Relaxed structures from a DFT study of the ligand transfer F* + SiHCl(CH3)2 → Cl* + SiHF(CH3)2, which hands Cl to a top Si atom (originally bonded to 3 O and 1 F) on α-cristobalite SiO2(101) with 4.9 F per nm²

They can include metastable forms and reference structures, such as a clean host or a free molecule. Learned potentials proposed many of the starting structures, and made any amorphous part.

A slab (C2ClF8H15O56Si33), relaxed in r2SCAN+rVV10 with the first 40 atoms held:
115
Lattice="12.8567 0 0 -2.0524 12.6918 0 0 0 25" pbc="T T F"
H 7.08 2.814 6
H 3.353 5.987 6
H -0.375 9.16 6
H 8.755 12.333 6
H 1.73 0.184 6.474
H 10.859 3.357 6.474
H 7.132 6.53 6.474
H 3.405 9.703 6.474
O 5.86 1.102 7.332
O 2.133 4.275 7.332
O 11.262 7.448 7.332
O 7.535 10.621 7.332
Si 6.589 2.542 7.355
Si 2.862 5.715 7.355
Si -0.866 8.888 7.355
Si 8.264 12.061 7.355
Si 2.254 0.295 7.843
O 9.267 0.518 7.774
Si 11.383 3.467 7.843
O 5.539 3.691 7.774
Si 7.656 6.64 7.843
O 1.812 6.864 7.774
Si 3.929 9.813 7.843
O 10.941 10.037 7.774
O 0 2.816 7.898
O 9.129 5.989 7.898
O 5.402 9.162 7.898
O 1.675 12.335 7.898
Si 5.232 0.017 8.345
O 2.383 1.84 8.29
Si 1.505 3.19 8.345
O 11.512 5.013 8.29
Si 10.634 6.363 8.345
O 7.785 8.186 8.29
Si 6.907 9.536 8.345
O 4.058 11.358 8.29
O 7.806 2.577 8.414
O 4.078 5.75 8.414
O 0.351 8.923 8.414
O 9.481 12.096 8.414
Si 9.104 1.719 8.845
Si 5.376 4.892 8.845
Si 1.65 8.065 8.845
Si 10.779 11.237 8.846
O 10.407 2.674 8.866
O 6.681 5.846 8.866
O 2.953 9.02 8.864
O -0.775 12.193 8.865
O 5.251 0.642 9.837
O 1.534 3.821 9.832
O 10.667 6.993 9.833
O 6.939 10.165 9.833
O 8.903 1.122 10.329
O 5.175 4.296 10.329
O 1.451 7.47 10.328
O 10.581 10.642 10.332
Si 4.708 0.36 11.331
O 0.248 2.092 11.304
Si 0.98 3.533 11.318
O 9.369 5.273 11.301
Si 10.11 6.709 11.319
O 5.651 8.442 11.308
Si 6.386 9.881 11.322
O 1.919 11.615 11.331
O -0.076 4.677 11.737
O 9.064 7.864 11.734
O 5.34 11.035 11.738
Si 9.516 1.271 11.818
O 3.659 1.508 11.762
Si 5.79 4.442 11.818
Si 2.061 7.616 11.821
Si -1.666 10.788 11.823
O 10.987 0.611 11.884
O 7.261 3.783 11.881
O 3.534 6.961 11.877
O -0.197 10.128 11.894
O 9.663 2.825 12.235
O 5.931 5.993 12.243
O 2.204 9.167 12.243
O -1.523 12.341 12.244
Si 12.495 0.985 12.301
Si 8.769 4.159 12.297
Si 5.04 7.331 12.302
Si 1.311 10.499 12.321
O 5.931 0.404 12.382
O 2.196 3.572 12.376
O 11.317 6.737 12.388
O 7.599 9.92 12.385
O 8.535 0.496 12.83
Si 3.501 2.733 12.802
O 4.817 3.655 12.827
Si -0.229 5.892 12.79
O 1.069 6.831 12.811
Si 8.903 9.07 12.796
O 10.204 10.013 12.832
Si 5.181 12.245 12.796
F 12.532 1.566 13.763
F 8.809 4.733 13.761
F 5.095 7.908 13.764
F 1.345 11.065 13.786
F -0.426 5.309 14.233
F 8.696 8.483 14.233
F 4.977 11.665 14.237
F 3.292 2.182 14.257
H 3.169 5.424 14.295
Si 3.136 5.756 15.744
Cl 2.382 7.686 15.839
H 5.509 6.425 15.893
H 0.979 4.668 16.242
H 5.275 4.726 16.336
C 4.858 5.732 16.428
H 2.341 3.578 16.539
C 1.992 4.609 16.641
H 4.861 6.007 17.485
H 1.956 4.854 17.705

A slab (C2ClF8H15O56Si33), relaxed in r2SCAN+rVV10 with the first 40 atoms held:
115
Lattice="12.8567 0 0 -2.0524 12.6918 0 0 0 25" pbc="T T F"
H 7.08 2.814 6
H 3.353 5.987 6
H -0.375 9.16 6
H 8.755 12.333 6
H 1.73 0.184 6.474
H 10.859 3.357 6.474
H 7.132 6.53 6.474
H 3.405 9.703 6.474
O 5.86 1.102 7.332
O 2.133 4.275 7.332
O 11.262 7.448 7.332
O 7.535 10.621 7.332
Si 6.589 2.542 7.355
Si 2.862 5.715 7.355
Si -0.866 8.888 7.355
Si 8.264 12.061 7.355
Si 2.254 0.295 7.843
O 9.267 0.518 7.774
Si 11.383 3.467 7.843
O 5.539 3.691 7.774
Si 7.656 6.64 7.843
O 1.812 6.864 7.774
Si 3.929 9.813 7.843
O 10.941 10.037 7.774
O 0 2.816 7.898
O 9.129 5.989 7.898
O 5.402 9.162 7.898
O 1.675 12.335 7.898
Si 5.232 0.017 8.345
O 2.383 1.84 8.29
Si 1.505 3.19 8.345
O 11.512 5.013 8.29
Si 10.634 6.363 8.345
O 7.785 8.186 8.29
Si 6.907 9.536 8.345
O 4.058 11.358 8.29
O 7.806 2.577 8.414
O 4.078 5.75 8.414
O 0.351 8.923 8.414
O 9.481 12.096 8.414
Si 9.104 1.719 8.845
Si 5.378 4.892 8.846
Si 1.649 8.065 8.846
Si 10.779 11.238 8.845
O 10.408 2.673 8.866
O 6.68 5.848 8.864
O 2.953 9.019 8.865
O -0.774 12.193 8.866
O 5.261 0.645 9.834
O 1.534 3.815 9.835
O 10.664 6.993 9.833
O 6.933 10.164 9.834
O 8.898 1.128 10.33
O 5.187 4.293 10.329
O 1.444 7.473 10.332
O 10.575 10.643 10.33
Si 4.694 0.359 11.316
O 0.216 2.104 11.303
Si 0.965 3.536 11.318
O 9.357 5.277 11.3
Si 10.1 6.713 11.318
O 5.624 8.453 11.311
Si 6.371 9.885 11.321
O 1.908 11.611 11.298
O 3.637 1.506 11.727
O -0.077 4.698 11.725
O 9.055 7.871 11.727
O 5.327 11.046 11.73
Si 9.5 1.278 11.823
Si 5.779 4.451 11.827
Si 2.047 7.62 11.826
Si -1.68 10.796 11.823
O 10.968 0.612 11.899
O 7.25 3.795 11.921
O 3.516 6.961 11.898
O -0.21 10.136 11.901
O 9.649 2.83 12.244
O 5.916 6.007 12.229
O 2.188 9.172 12.249
O -1.537 12.35 12.239
Si 12.478 0.992 12.304
Si 8.764 4.172 12.311
Si 5.025 7.339 12.311
Si 1.301 10.51 12.306
O 5.9 0.398 12.389
O 2.169 3.56 12.392
O 11.307 6.745 12.388
O 7.582 9.92 12.387
O 8.512 0.503 12.829
Si 3.483 2.718 12.783
O 4.783 3.656 12.807
Si -0.241 5.898 12.793
O 1.058 6.845 12.831
Si 8.89 9.073 12.794
O 10.188 10.022 12.83
Si 5.161 12.249 12.795
F 12.525 1.569 13.766
F 8.846 4.757 13.768
F 5.068 7.922 13.769
F 1.35 11.1 13.763
F 3.3 2.129 14.226
F -0.443 5.303 14.228
F 8.69 8.484 14.231
F 4.959 11.658 14.232
H 6.368 2.11 14.563
H 7.979 2.703 15.015
C 7.046 2.289 15.401
Cl 5.788 5.215 15.646
H 7.27 1.329 15.871
H 3.994 2.509 16.632
Si 6.273 3.45 16.63
C 4.738 2.746 17.393
H 7.257 3.827 17.672
H 4.983 1.824 17.926
H 4.293 3.442 18.106

A slab (C2ClF8H15O56Si33), relaxed in r2SCAN+rVV10 with the first 40 atoms held:
115
Lattice="12.8567 0 0 -2.0524 12.6918 0 0 0 25" pbc="T T F"
H 7.08 2.814 6
H 3.353 5.987 6
H -0.375 9.16 6
H 8.755 12.333 6
H 1.73 0.184 6.474
H 10.859 3.357 6.474
H 7.132 6.53 6.474
H 3.405 9.703 6.474
O 5.86 1.102 7.332
O 2.133 4.275 7.332
O 11.262 7.448 7.332
O 7.535 10.621 7.332
Si 6.589 2.542 7.355
Si 2.862 5.715 7.355
Si -0.866 8.888 7.355
Si 8.264 12.061 7.355
Si 2.254 0.295 7.843
O 9.267 0.518 7.774
Si 11.383 3.467 7.843
O 5.539 3.691 7.774
Si 7.656 6.64 7.843
O 1.812 6.864 7.774
Si 3.929 9.813 7.843
O 10.941 10.037 7.774
O 0 2.816 7.898
O 9.129 5.989 7.898
O 5.402 9.162 7.898
O 1.675 12.335 7.898
Si 5.232 0.017 8.345
O 2.383 1.84 8.29
Si 1.505 3.19 8.345
O 11.512 5.013 8.29
Si 10.634 6.363 8.345
O 7.785 8.186 8.29
Si 6.907 9.536 8.345
O 4.058 11.358 8.29
O 7.806 2.577 8.414
O 4.078 5.75 8.414
O 0.351 8.923 8.414
O 9.481 12.096 8.414
Si 9.104 1.719 8.844
Si 5.377 4.892 8.845
Si 1.649 8.065 8.846
Si 10.778 11.237 8.845
O 10.407 2.673 8.866
O 6.681 5.847 8.865
O 2.953 9.02 8.865
O -0.774 12.192 8.866
O 5.259 0.647 9.834
O 1.532 3.815 9.835
O 10.668 6.995 9.832
O 6.937 10.164 9.834
O 8.899 1.122 10.328
O 5.179 4.3 10.331
O 1.449 7.474 10.331
O 10.575 10.642 10.33
Si 4.699 0.362 11.32
O 0.239 2.098 11.318
Si 0.983 3.534 11.326
O 9.38 5.265 11.296
Si 10.113 6.705 11.318
O 5.647 8.431 11.297
Si 6.379 9.871 11.319
O 1.907 11.616 11.303
O 3.649 1.509 11.742
O -0.062 4.689 11.743
O 9.059 7.853 11.734
O 5.33 11.022 11.74
Si 9.51 1.265 11.818
Si 5.787 4.439 11.823
Si 2.054 7.624 11.824
Si -1.675 10.788 11.822
O 10.98 0.605 11.885
O 7.264 3.792 11.891
O 3.526 6.97 11.889
O -0.205 10.128 11.892
O 9.657 2.817 12.241
O 2.199 9.177 12.244
O -1.532 12.339 12.246
Si 12.487 0.984 12.308
Si 8.775 4.159 12.298
O 5.919 5.99 12.257
Si 5.034 7.331 12.307
Si 1.304 10.509 12.304
O 5.916 0.391 12.381
O 2.198 3.568 12.384
O 11.319 6.741 12.386
O 7.59 9.907 12.386
O 8.524 0.488 12.825
Si 3.499 2.72 12.805
O 4.822 3.631 12.821
Si -0.228 5.898 12.801
O 1.062 6.853 12.826
Si 8.898 9.061 12.793
O 10.197 10.007 12.829
Si 5.169 12.237 12.792
F 12.516 1.554 13.773
F 8.832 4.741 13.758
F 5.112 7.938 13.758
F 1.342 11.091 13.765
F 3.303 2.125 14.241
F -0.439 5.318 14.239
F 8.691 8.474 14.232
F 4.965 11.66 14.235
H 6.55 5.623 14.982
Cl 3.14 5.555 15.064
H 6.057 3.952 15.311
C 6.198 4.938 15.756
H 5.114 7.966 16.393
H 6.985 4.861 16.51
Si 4.629 5.559 16.524
C 4.789 7.284 17.18
H 4.149 4.629 17.574
H 3.842 7.648 17.58
H 5.53 7.311 17.982
